Relaxed structures from a DFT study of interstitial C near the interface of SiO2 on the polar faces of 4H-SiC

They can include metastable forms and reference structures, such as a clean host or a free molecule. Learned potentials proposed many of the starting structures, and made any amorphous part.

A periodic cell (C92H8O63Si120), relaxed in r2SCAN:
283
Lattice="11.0972 0 0 -0.4268 11.089 0 -0.8096 0.6209 25.9901" pbc="T T T"
C 4.093 4.635 0.474
C 4.959 1.648 0.606
C 6.221 6.831 0.622
C 3.202 7.616 0.581
C 10.877 0.103 0.748
C 7.989 1.029 0.72
C 1.911 2.377 0.747
C 7.072 3.876 0.749
C 1.005 5.295 0.717
C 8.304 9.015 0.68
C 5.328 9.814 0.74
C 2.341 10.559 0.725
C 10.044 3.041 0.775
C 9.225 6.056 0.806
C 0.214 8.282 0.788
Si 2.785 5.854 1.147
Si 3.651 2.905 1.209
Si 4.939 8.046 1.228
Si 7.056 10.31 1.25
Si 6.624 2.167 1.325
Si 5.779 5.116 1.254
Si 7.892 7.304 1.325
Si 1.93 8.815 1.31
Si 4.058 11.062 1.306
Si 1.484 0.654 1.364
Si 0.633 3.573 1.374
Si 8.771 4.307 1.377
Si -0.186 6.58 1.433
Si 10.011 9.491 1.365
Si 9.657 1.354 1.483
C 3.637 2.915 3.14
C 2.775 5.849 3.113
C 4.968 7.99 3.069
C 6.617 2.138 3.217
C 5.768 5.087 3.159
C 7.918 7.3 3.212
C 1.977 8.822 3.206
C 7.047 10.297 3.179
C 4.051 11.082 3.177
C 1.483 0.669 3.253
C 9.617 1.377 3.32
C 0.639 3.607 3.255
C 8.767 4.346 3.252
C -0.172 6.578 3.291
C 10.033 9.515 3.252
Si 3.776 9.297 3.635
Si 6.174 0.417 3.848
Si 3.19 1.205 3.831
Si 5.333 3.374 3.82
Si 2.355 4.141 3.81
Si 7.466 5.579 3.836
Si 4.486 6.309 3.777
Si 6.621 8.542 3.797
Si 0.219 1.895 3.914
Si 8.314 2.623 3.877
Si 10.473 4.848 3.886
Si 1.552 7.106 3.858
Si 9.614 7.796 3.878
Si 0.662 10.022 3.879
Si 8.739 10.739 3.889
C 4.071 9.011 5.357
C 3.113 1.335 5.733
C 5.323 3.344 5.73
C 2.317 4.18 5.727
C 7.46 5.571 5.736
C 4.493 6.191 5.697
C 6.646 8.507 5.713
C 6.125 0.415 5.751
C 0.174 1.911 5.792
C 8.293 2.624 5.763
C 10.448 4.857 5.77
C 1.519 7.12 5.778
C 9.608 7.8 5.768
C 0.567 10.058 5.787
C 8.682 10.75 5.774
C 3.211 9.699 6.13
Si 4.998 7.837 6.326
Si 4.38 0.203 6.437
Si 1.456 0.704 6.402
Si 9.56 1.388 6.385
Si 6.587 2.125 6.375
Si 3.591 2.982 6.381
Si 0.632 3.638 6.382
Si 8.737 4.349 6.371
Si 5.763 5.036 6.357
Si 2.771 5.862 6.385
Si -0.204 6.579 6.384
Si 7.904 7.293 6.361
Si 9.965 9.537 6.405
Si 6.965 10.25 6.382
Si 1.727 8.808 6.584
C 5.722 5.101 8.247
C 7.85 7.324 8.242
C 4.851 8.051 8.224
C 1.458 0.68 8.299
C 9.557 1.388 8.262
C 6.568 2.128 8.266
C 3.598 2.909 8.292
C 0.629 3.632 8.265
C 8.721 4.351 8.253
C 2.745 5.848 8.289
C -0.233 6.58 8.267
C 9.978 9.534 8.298
C 6.983 10.273 8.278
C 4.002 11.069 8.326
C 1.817 8.787 8.422
Si 9.144 6.104 8.843
Si 7.852 0.913 8.919
Si 1.895 2.412 8.935
Si 10.024 3.103 8.86
Si 6.986 3.854 8.851
Si 4.021 4.62 8.931
Si 1.036 5.348 8.926
Si 6.146 6.825 8.89
Si 3.156 7.564 8.936
Si 8.264 9.044 8.911
Si 5.274 9.788 8.894
Si -0.688 11.266 8.921
Si 4.869 1.685 8.972
Si 0.129 8.289 8.981
Si 2.296 10.538 8.956
C 10.031 3.095 10.725
C 6.967 3.849 10.703
C 9.138 6.117 10.694
C 7.854 0.922 10.834
C 1.888 2.414 10.845
C 4.018 4.617 10.84
C 1.029 5.348 10.84
C 6.141 6.833 10.79
C 3.169 7.572 10.841
C 8.265 9.047 10.809
C 5.277 9.784 10.816
C 2.298 10.534 10.836
C -0.691 11.274 10.816
C 4.86 1.665 10.893
C 0.143 8.29 10.854
Si 8.712 4.353 11.125
Si 1.446 0.682 11.435
Si 5.751 5.096 11.405
Si -0.289 6.555 11.438
Si 7.857 7.301 11.405
Si 1.865 8.802 11.444
Si 9.976 9.548 11.432
Si 6.988 10.28 11.448
Si 9.563 1.426 11.469
Si 6.587 2.167 11.471
Si 3.579 2.91 11.522
Si 0.582 3.625 11.476
Si 2.742 5.848 11.477
Si 4.877 8.065 11.475
Si 3.998 11.003 11.493
C 8.718 4.339 12.85
C 1.451 0.682 13.29
C 5.793 5.084 13.287
C -0.312 6.531 13.337
C 7.876 7.273 13.304
C 1.852 8.799 13.319
C 9.986 9.566 13.299
C 6.993 10.282 13.34
C 6.598 2.179 13.404
C 0.542 3.628 13.432
C 2.76 5.863 13.383
C 4.896 8.059 13.419
C 3.998 10.984 13.416
C 9.56 1.456 13.452
C 3.56 2.926 13.483
Si 7.613 5.44 13.821
Si 8.332 2.881 13.908
Si 10.171 4.792 13.885
Si 4.532 6.303 13.942
Si 1.397 7.075 13.927
Si 9.569 7.818 13.878
Si 0.592 10.05 13.914
Si 6.145 0.429 13.982
Si 3.141 1.15 13.981
Si 0.202 1.877 14.017
Si 5.326 3.416 13.983
Si 6.636 8.53 13.982
Si 8.699 10.783 13.955
Si 2.224 4.198 14.066
Si 3.534 9.22 14.05
C 8.692 4.407 15.176
H 1.24 7.152 15.374
O 9.506 7.954 15.509
O 6.038 0.428 15.598
O 2.942 1.03 15.614
O 5.491 3.629 15.615
O 4.773 6.169 15.573
O 6.958 8.571 15.617
O 0.649 10.219 15.561
O 8.696 10.531 15.589
O 0.413 1.668 15.679
O 1.973 4.484 15.683
O 3.312 8.945 15.669
Si 1.516 0.552 16.246
Si 8.454 9.019 16.157
H 8.668 4.448 16.261
Si 5.169 4.919 16.541
H 10.392 1.764 17.096
Si 2.382 5.136 17.119
O 2.426 6.753 17.118
Si 3.07 8.246 17.129
Si 6.209 0.746 17.159
O 7.434 1.786 17.319
O 3.863 4.574 17.43
O 6.261 5.287 17.669
O 8.726 8.973 17.724
O 4.872 1.454 17.757
O 4.536 8.172 17.793
O 1.217 11.514 17.846
O 6.068 10.406 17.883
O 10.004 1.538 17.954
O 2.092 9.115 18.084
O 1.481 4.579 18.341
Si 8.593 2.16 18.384
O 8.71 3.783 18.516
Si 5.563 9.065 18.65
O 8.937 6.491 18.706
Si 8.373 7.994 18.957
Si 1.471 10.332 18.955
O 6.761 8.065 19.069
Si 4.547 2.215 19.155
O 2.983 2.596 19.283
Si 5.874 5.04 19.267
O 5.48 3.483 19.421
Si 8.694 5.082 19.487
O 0.05 10.011 19.641
Si 1.873 3.697 19.66
H 4.823 5.934 19.745
O 8.15 1.459 19.775
O 4.822 9.55 19.986
O 7.221 5.232 20.146
O 0.52 2.992 20.206
O 2.486 10.678 20.192
O 4.96 1.162 20.302
O 9.031 8.595 20.291
O 9.8 4.875 20.64
Si 4.043 10.766 20.684
Si 10.084 9.699 20.816
O 2.436 4.647 20.877
Si 8.668 1.175 21.274
Si -0.522 3.611 21.298
O 9.26 11.002 21.305
O 9.51 2.489 21.73
O 1.053 6.706 21.724
O -0.23 9.036 22.069
O 7.353 0.928 22.202
Si 1.652 5.259 22.164
O 4.52 10.666 22.231
O 0.408 4.233 22.494
Si 0.204 7.644 22.737
Si 5.633 11.519 23.064
O 9.983 6.796 23.193
O 2.535 5.536 23.492
O 5.248 1.579 23.824
O 1.166 7.922 24.014
O 8.861 4.457 24.093
O 4.096 3.702 24.168
O 5.106 5.973 24.244
O 3.973 8.173 24.235
O 6.72 8.245 24.218
O 2.64 1.578 24.336
O 9.806 2.033 24.307
O 2.418 10.113 24.305
O 8.73 10.38 24.312
O 6.179 10.646 24.296
O 0.021 11.225 24.308
Si 9.619 5.875 24.463
Si 3.697 5.182 24.57
Si 4.087 2.215 24.719
Si 2.473 8.554 24.726
Si 5.37 7.492 24.755
Si 7.343 9.664 24.811
Si 1.522 11.312 24.874
Si 9.66 11.622 24.872
Si 8.832 3.116 25.036
O 7.485 2.125 25.311
O -0.065 5.665 25.276
O 8.578 6.759 25.347
H 1.011 3.007 25.642
H 6.303 4.479 25.644
H 4.499 10.476 25.638
H -0.626 8.849 25.683

A periodic cell (C92H8O63Si120, charge +1, net moment 1 μB), relaxed in r2SCAN:
283
Lattice="11.0972 0 0 -0.4268 11.089 0 -0.8096 0.6209 25.9901" pbc="T T T"
C 4.071 4.654 0.46
C 4.939 1.671 0.622
C 6.174 6.886 0.642
C 3.18 7.652 0.57
C 10.861 0.127 0.746
C 7.977 1.066 0.707
C 1.895 2.399 0.745
C 7.056 3.904 0.732
C 0.978 5.318 0.693
C 8.287 9.042 0.675
C 5.322 9.888 0.686
C 2.329 10.579 0.735
C 10.026 3.07 0.768
C 9.196 6.084 0.801
C 0.194 8.304 0.786
Si 2.758 5.875 1.098
Si 3.634 2.924 1.206
Si 5.759 5.141 1.216
Si 4.902 8.161 1.195
Si 7.05 10.353 1.221
Si 6.608 2.196 1.316
Si 7.863 7.337 1.321
Si 1.908 8.834 1.31
Si 4.044 11.079 1.323
Si 1.468 0.675 1.358
Si 0.615 3.597 1.362
Si 8.751 4.334 1.37
Si -0.212 6.601 1.419
Si 9.992 9.514 1.354
Si 9.647 1.384 1.472
C 5.742 5.121 3.131
C 2.766 5.867 3.069
C 4.911 8.187 3.051
C 1.475 0.679 3.246
C 6.605 2.173 3.211
C 3.624 2.921 3.151
C 0.63 3.629 3.249
C 7.88 7.329 3.217
C 1.916 8.816 3.216
C 10.007 9.53 3.243
C 7.051 10.344 3.153
C 4.044 11.073 3.209
C 9.613 1.405 3.312
C 8.739 4.372 3.252
C -0.204 6.583 3.282
Si 4.499 6.451 3.516
Si 6.182 0.448 3.832
Si 3.187 1.199 3.837
Si 5.316 3.398 3.814
Si 2.351 4.149 3.799
Si 7.431 5.604 3.836
Si 1.523 7.079 3.841
Si 6.608 8.608 3.774
Si 3.616 9.348 3.808
Si 0.219 1.908 3.904
Si 8.307 2.644 3.873
Si 10.45 4.855 3.879
Si 9.589 7.812 3.873
Si 0.625 10.034 3.864
Si 8.739 10.768 3.874
C 4.553 6.804 5.29
C 6.178 0.4 5.736
C 3.169 1.184 5.747
C 5.324 3.287 5.731
C 2.31 4.086 5.731
C 7.415 5.576 5.748
C 6.62 8.602 5.7
C 3.584 9.386 5.728
C 0.195 1.883 5.786
C 8.303 2.624 5.763
C 10.438 4.846 5.767
C 1.508 7.058 5.763
C 9.573 7.799 5.762
C 0.619 10.018 5.765
C 8.737 10.758 5.763
C 4.329 5.832 6.14
Si 1.476 0.658 6.402
Si 9.581 1.388 6.388
Si 6.61 2.087 6.38
Si 3.602 2.873 6.394
Si 0.604 3.599 6.39
Si 8.733 4.347 6.38
Si -0.235 6.576 6.381
Si 7.849 7.319 6.361
Si 4.915 8.292 6.361
Si 1.909 8.802 6.391
Si 10.008 9.525 6.396
Si 7.041 10.297 6.389
Si 4.029 11.074 6.386
Si 5.844 4.884 6.488
Si 2.558 5.735 6.556
C 7.849 7.322 8.236
C 4.869 8.044 8.233
C 1.473 0.661 8.293
C 9.571 1.377 8.262
C 6.583 2.107 8.269
C 3.607 2.876 8.294
C 0.629 3.614 8.273
C 8.727 4.342 8.26
C 5.745 5.064 8.33
C -0.229 6.57 8.261
C 1.9 8.79 8.281
C 10.004 9.524 8.282
C 7.01 10.267 8.283
C 4.029 11.018 8.285
C 2.696 5.811 8.396
Si 9.147 6.103 8.845
Si 7.873 0.899 8.934
Si 1.899 2.388 8.943
Si 10.03 3.086 8.873
Si 7.014 3.817 8.899
Si 6.162 6.817 8.898
Si 3.165 7.56 8.938
Si 0.186 8.292 8.916
Si 8.291 9.034 8.913
Si 5.302 9.78 8.93
Si 2.324 10.517 8.926
Si -0.67 11.254 8.919
Si 4.881 1.642 8.959
Si 4.018 4.58 8.974
Si 0.996 5.323 8.987
C 10.041 3.079 10.732
C 6.985 3.824 10.734
C 9.146 6.107 10.693
C 7.871 0.905 10.841
C 1.898 2.399 10.848
C 6.151 6.819 10.794
C 3.184 7.558 10.837
C 0.184 8.282 10.805
C 8.287 9.031 10.806
C 5.3 9.769 10.829
C 2.319 10.513 10.812
C -0.676 11.261 10.81
C 4.874 1.639 10.884
C 4.027 4.592 10.862
C 1.021 5.325 10.873
Si 8.73 4.341 11.141
Si 1.463 0.662 11.43
Si 5.764 5.079 11.422
Si -0.278 6.553 11.438
Si 7.869 7.289 11.412
Si 1.885 8.79 11.441
Si 10.004 9.531 11.418
Si 9.578 1.41 11.478
Si 6.6 2.142 11.488
Si 3.591 2.884 11.533
Si 0.588 3.602 11.498
Si 2.748 5.832 11.488
Si 4.891 8.048 11.486
Si 7.012 10.263 11.459
Si 4.012 10.985 11.496
C 8.736 4.33 12.862
C 1.467 0.665 13.284
C 5.808 5.07 13.296
C -0.3 6.527 13.334
C 7.888 7.261 13.307
C 1.867 8.786 13.312
C 10.005 9.548 13.285
C 7.009 10.266 13.344
C 6.611 2.161 13.414
C 0.554 3.611 13.441
C 2.772 5.85 13.387
C 4.908 8.043 13.423
C 4.011 10.967 13.413
C 9.575 1.44 13.452
C 3.574 2.907 13.487
Si 7.628 5.428 13.833
Si 8.348 2.867 13.917
Si 10.187 4.783 13.894
Si 1.409 7.066 13.928
Si 9.581 7.809 13.882
Si 0.607 10.034 13.911
Si 6.158 0.411 13.99
Si 3.155 1.132 13.985
Si 0.217 1.859 14.021
Si 5.339 3.401 13.994
Si 4.544 6.288 13.952
Si 6.65 8.517 13.99
Si 8.717 10.767 13.953
Si 2.237 4.183 14.072
Si 3.545 9.204 14.055
C 8.708 4.397 15.185
H 1.248 7.145 15.374
O 9.519 7.946 15.51
O 6.038 0.406 15.602
O 2.954 1.008 15.613
O 5.501 3.617 15.622
O 4.783 6.156 15.579
O 6.972 8.56 15.621
O 0.66 10.202 15.555
O 8.718 10.517 15.584
O 0.427 1.649 15.677
O 1.982 4.472 15.683
O 3.315 8.93 15.667
Si 1.527 0.533 16.248
Si 8.468 9.009 16.163
H 8.684 4.438 16.27
Si 5.175 4.907 16.552
H 10.404 1.756 17.11
Si 2.385 5.125 17.123
O 2.43 6.741 17.115
Si 3.072 8.236 17.134
Si 6.214 0.737 17.163
O 7.444 1.775 17.302
O 3.867 4.561 17.434
O 6.266 5.277 17.677
O 8.735 8.969 17.728
O 4.88 1.454 17.756
O 4.539 8.168 17.794
O 1.224 11.503 17.845
O 6.072 10.4 17.891
O 10.008 1.528 17.962
O 2.088 9.103 18.082
O 1.479 4.565 18.338
Si 8.595 2.157 18.376
O 8.713 3.78 18.502
O 8.94 6.485 18.698
Si 5.566 9.057 18.655
Si 8.377 7.985 18.958
Si 1.469 10.32 18.956
O 6.765 8.057 19.069
Si 4.55 2.209 19.158
O 2.986 2.59 19.287
Si 5.88 5.033 19.277
O 5.482 3.477 19.431
Si 8.699 5.076 19.477
O 0.043 10.013 19.636
Si 1.873 3.687 19.659
O 8.138 1.467 19.768
H 4.831 5.929 19.753
O 4.825 9.538 19.993
O 7.232 5.222 20.148
O 0.524 2.977 20.211
O 2.484 10.662 20.193
O 4.959 1.15 20.3
O 9.035 8.584 20.294
O 9.809 4.869 20.627
Si 4.041 10.755 20.682
Si 10.075 9.704 20.809
O 2.426 4.65 20.872
Si 8.656 1.18 21.264
Si -0.523 3.603 21.292
O 9.238 11 21.297
O 9.505 2.486 21.728
O 1.04 6.711 21.725
O -0.232 9.055 22.068
O 7.34 0.945 22.198
Si 1.637 5.261 22.154
O 4.512 10.664 22.233
O 0.398 4.235 22.493
Si 0.19 7.656 22.726
Si 5.621 11.53 23.052
O 9.959 6.822 23.183
O 2.526 5.535 23.484
O 5.226 1.572 23.834
O 1.147 7.93 24.013
O 8.827 4.485 24.083
O 4.122 3.719 24.181
O 3.949 8.206 24.228
O 6.702 8.261 24.23
O 9.787 2.059 24.309
O 5.089 6.007 24.265
O 2.393 10.142 24.295
O 8.727 10.394 24.314
O 6.181 10.666 24.288
O 0.008 11.256 24.313
O 2.622 1.613 24.354
Si 9.589 5.9 24.446
Si 3.686 5.194 24.557
Si 4.079 2.23 24.724
Si 2.447 8.583 24.709
Si 5.341 7.532 24.759
Si 7.336 9.682 24.803
Si 1.508 11.34 24.876
Si 9.644 11.647 24.866
Si 8.811 3.147 25.024
O 7.46 2.166 25.303
O -0.097 5.674 25.262
O 8.559 6.788 25.344
H 1.002 3.03 25.639
H 6.297 4.496 25.628
H 4.493 10.592 25.589
H -0.638 8.871 25.68

A periodic cell (C92H8O63Si120, charge +1, net moment 1 μB), relaxed in r2SCAN:
283
Lattice="11.0972 0 0 -0.4268 11.089 0 -0.8096 0.6209 25.9901" pbc="T T T"
C 4.082 4.621 0.476
C 4.946 1.63 0.613
C 6.207 6.82 0.62
C 3.19 7.604 0.575
C 10.866 0.093 0.742
C 7.979 1.02 0.716
C 1.902 2.367 0.742
C 0.991 5.284 0.708
C 8.29 9.006 0.672
C 5.321 9.802 0.73
C 2.33 10.546 0.719
C 10.032 3.031 0.77
C 7.057 3.862 0.75
C 9.209 6.043 0.796
C 0.189 8.267 0.767
Si 2.773 5.839 1.135
Si 3.641 2.889 1.206
Si 5.765 5.105 1.248
Si 4.93 8.039 1.211
Si 7.048 10.303 1.236
Si 6.612 2.153 1.323
Si 7.88 7.294 1.313
Si 1.901 8.799 1.274
Si 9.993 9.482 1.349
Si 4.049 11.039 1.298
Si 1.473 0.645 1.352
Si 0.621 3.563 1.365
Si 8.759 4.295 1.369
Si -0.204 6.566 1.417
Si 9.649 1.346 1.476
C 3.632 2.888 3.144
C 2.767 5.836 3.109
C 4.958 7.995 3.067
C 1.477 0.659 3.247
C 6.604 2.125 3.221
C 0.632 3.599 3.25
C 8.753 4.336 3.248
C 5.756 5.081 3.16
C 7.905 7.292 3.204
C 1.919 8.796 3.178
C 10.011 9.507 3.239
C 7.04 10.293 3.174
C 4.042 11.025 3.188
C 9.611 1.372 3.317
C -0.195 6.562 3.278
Si 3.689 9.232 3.57
Si 6.166 0.404 3.846
Si 3.189 1.173 3.83
Si 5.324 3.366 3.819
Si 2.35 4.122 3.805
Si 7.458 5.573 3.831
Si 4.478 6.306 3.767
Si 1.521 7.077 3.838
Si 6.625 8.541 3.783
Si 0.215 1.889 3.908
Si 8.307 2.615 3.875
Si 10.46 4.835 3.878
Si 9.602 7.789 3.868
Si 0.627 10.019 3.854
Si 8.73 10.738 3.881
C 3.953 8.979 5.339
C 3.14 1.254 5.747
C 5.318 3.359 5.731
C 2.333 4.162 5.726
C 7.457 5.579 5.733
C 4.487 6.268 5.697
C 6.659 8.533 5.706
C 6.132 0.405 5.761
C 0.184 1.911 5.788
C 8.294 2.625 5.762
C 10.446 4.852 5.763
C 1.504 7.111 5.758
C 9.604 7.802 5.76
C 0.543 10.067 5.764
C 8.687 10.76 5.77
C 3.217 9.681 6.167
Si 1.45 0.699 6.41
Si 9.567 1.396 6.388
Si 6.593 2.137 6.383
Si 3.6 2.954 6.388
Si 0.636 3.639 6.383
Si 8.735 4.352 6.372
Si 5.759 5.064 6.358
Si 2.77 5.866 6.385
Si -0.216 6.571 6.379
Si 7.909 7.298 6.361
Si 5.051 7.896 6.362
Si 9.951 9.54 6.402
Si 6.991 10.267 6.397
Si 4.442 0.193 6.533
Si 1.66 8.805 6.537
C 5.724 5.116 8.244
C 7.857 7.334 8.239
C 4.868 8.079 8.235
C 1.466 0.683 8.3
C 9.566 1.397 8.262
C 6.575 2.138 8.27
C 3.607 2.909 8.294
C 0.638 3.638 8.263
C 8.727 4.361 8.25
C 2.753 5.857 8.282
C -0.225 6.587 8.259
C 9.988 9.541 8.291
C 6.999 10.285 8.288
C 1.845 8.802 8.379
C 4.026 11.083 8.382
Si 9.152 6.112 8.845
Si 7.865 0.927 8.931
Si 1.901 2.418 8.942
Si 10.032 3.113 8.864
Si 6.993 3.867 8.855
Si 4.027 4.627 8.934
Si 1.043 5.355 8.927
Si 6.16 6.835 8.9
Si 3.168 7.572 8.933
Si 8.278 9.052 8.919
Si 5.301 9.804 8.936
Si -0.681 11.275 8.926
Si 4.884 1.706 9.005
Si 0.143 8.297 8.969
Si 2.304 10.55 8.969
C 10.04 3.105 10.725
C 6.976 3.861 10.704
C 9.149 6.127 10.692
C 7.864 0.933 10.84
C 1.898 2.423 10.847
C 4.026 4.626 10.838
C 1.04 5.356 10.836
C 6.151 6.844 10.792
C 3.181 7.584 10.834
C 0.162 8.302 10.838
C 8.278 9.056 10.812
C 5.293 9.794 10.836
C 2.309 10.541 10.839
C -0.682 11.284 10.816
C 4.872 1.679 10.911
Si 8.722 4.363 11.129
Si 1.455 0.692 11.442
Si 5.76 5.105 11.412
Si -0.276 6.565 11.435
Si 7.869 7.31 11.411
Si 9.991 9.557 11.434
Si 9.574 1.437 11.478
Si 6.601 2.18 11.487
Si 3.586 2.923 11.535
Si 0.591 3.634 11.48
Si 2.752 5.858 11.479
Si 4.888 8.073 11.487
Si 1.878 8.811 11.45
Si 7.005 10.291 11.463
Si 4.009 11.015 11.508
C 8.727 4.348 12.852
C 1.462 0.691 13.292
C 5.803 5.093 13.289
C -0.3 6.542 13.331
C 7.886 7.282 13.305
C 1.863 8.808 13.319
C 9.999 9.573 13.296
C 7.006 10.291 13.347
C 6.61 2.189 13.412
C 0.552 3.638 13.431
C 2.77 5.873 13.381
C 4.906 8.066 13.423
C 4.007 10.993 13.422
C 9.571 1.465 13.455
C 3.569 2.937 13.488
Si 7.624 5.449 13.826
Si 8.344 2.891 13.916
Si 10.182 4.803 13.885
Si 4.541 6.311 13.949
Si 1.407 7.084 13.929
Si 9.58 7.827 13.88
Si 0.603 10.059 13.917
Si 6.156 0.438 13.992
Si 3.151 1.16 13.99
Si 0.213 1.887 14.022
Si 5.336 3.426 13.992
Si 6.648 8.539 13.989
Si 8.713 10.791 13.962
Si 2.232 4.209 14.07
Si 3.543 9.227 14.059
C 8.705 4.42 15.178
H 1.247 7.159 15.375
O 9.519 7.961 15.509
O 6.041 0.432 15.603
O 2.949 1.038 15.619
O 5.502 3.639 15.62
O 4.781 6.175 15.576
O 6.972 8.576 15.62
O 0.658 10.228 15.561
O 8.713 10.536 15.592
O 0.423 1.678 15.68
O 1.974 4.496 15.681
O 3.315 8.949 15.671
Si 8.467 9.024 16.164
Si 1.522 0.56 16.253
H 8.683 4.462 16.264
Si 5.173 4.927 16.551
H 10.402 1.777 17.115
Si 2.382 5.142 17.123
O 2.426 6.758 17.117
Si 3.072 8.251 17.135
Si 6.216 0.748 17.166
O 7.443 1.788 17.314
O 3.863 4.577 17.429
O 6.263 5.294 17.678
O 8.737 8.974 17.729
O 4.88 1.456 17.764
O 4.539 8.176 17.793
O 1.645 0.431 17.85
O 6.077 10.406 17.883
O 10.008 1.537 17.965
O 2.09 9.12 18.083
O 1.481 4.58 18.342
Si 8.596 2.162 18.386
O 8.711 3.784 18.515
O 8.94 6.49 18.704
Si 5.568 9.066 18.651
Si 8.377 7.991 18.959
Si 1.469 10.335 18.958
O 6.765 8.065 19.068
Si 4.55 2.218 19.161
O 2.984 2.596 19.281
Si 5.876 5.045 19.277
O 5.48 3.488 19.428
Si 8.697 5.083 19.487
O 0.048 10.015 19.643
Si 1.873 3.694 19.659
O 8.144 1.459 19.775
H 4.826 5.939 19.755
O 4.826 9.554 19.986
O 0.521 2.988 20.206
O 7.227 5.233 20.152
O 2.485 10.677 20.194
O 4.958 1.166 20.311
O 9.032 8.591 20.295
O 9.803 4.875 20.639
Si 4.042 10.767 20.682
Si 10.081 9.7 20.816
O 2.434 4.644 20.878
Si 8.664 1.174 21.271
Si -0.524 3.606 21.294
O 9.254 11 21.309
O 9.507 2.487 21.73
O 1.05 6.702 21.724
O -0.232 9.037 22.072
O 7.352 0.927 22.207
Si 1.645 5.253 22.16
O 4.514 10.661 22.232
O 0.403 4.229 22.496
Si 0.194 7.639 22.728
Si 5.629 11.513 23.056
O 9.972 6.792 23.187
O 2.527 5.529 23.494
O 5.244 1.566 23.833
O 1.15 7.911 24.017
O 8.846 4.449 24.089
O 4.09 3.689 24.179
O 5.099 5.958 24.249
O 3.964 8.16 24.231
O 6.712 8.231 24.218
O 2.631 1.569 24.336
O 9.794 2.024 24.304
O 2.412 10.102 24.303
O 8.724 10.365 24.311
O 6.171 10.636 24.293
O 0.012 11.214 24.304
Si 9.608 5.865 24.45
Si 3.687 5.17 24.564
Si 4.08 2.2 24.717
Si 5.361 7.48 24.747
Si 2.462 8.54 24.712
Si 7.332 9.653 24.799
Si 1.513 11.301 24.861
Si 9.649 11.612 24.86
Si 8.82 3.108 25.027
O 7.473 2.118 25.312
O -0.078 5.65 25.27
O 8.567 6.749 25.34
H 1.006 3 25.637
H 6.285 4.463 25.645
H 4.494 10.467 25.627
H -0.663 8.831 25.662
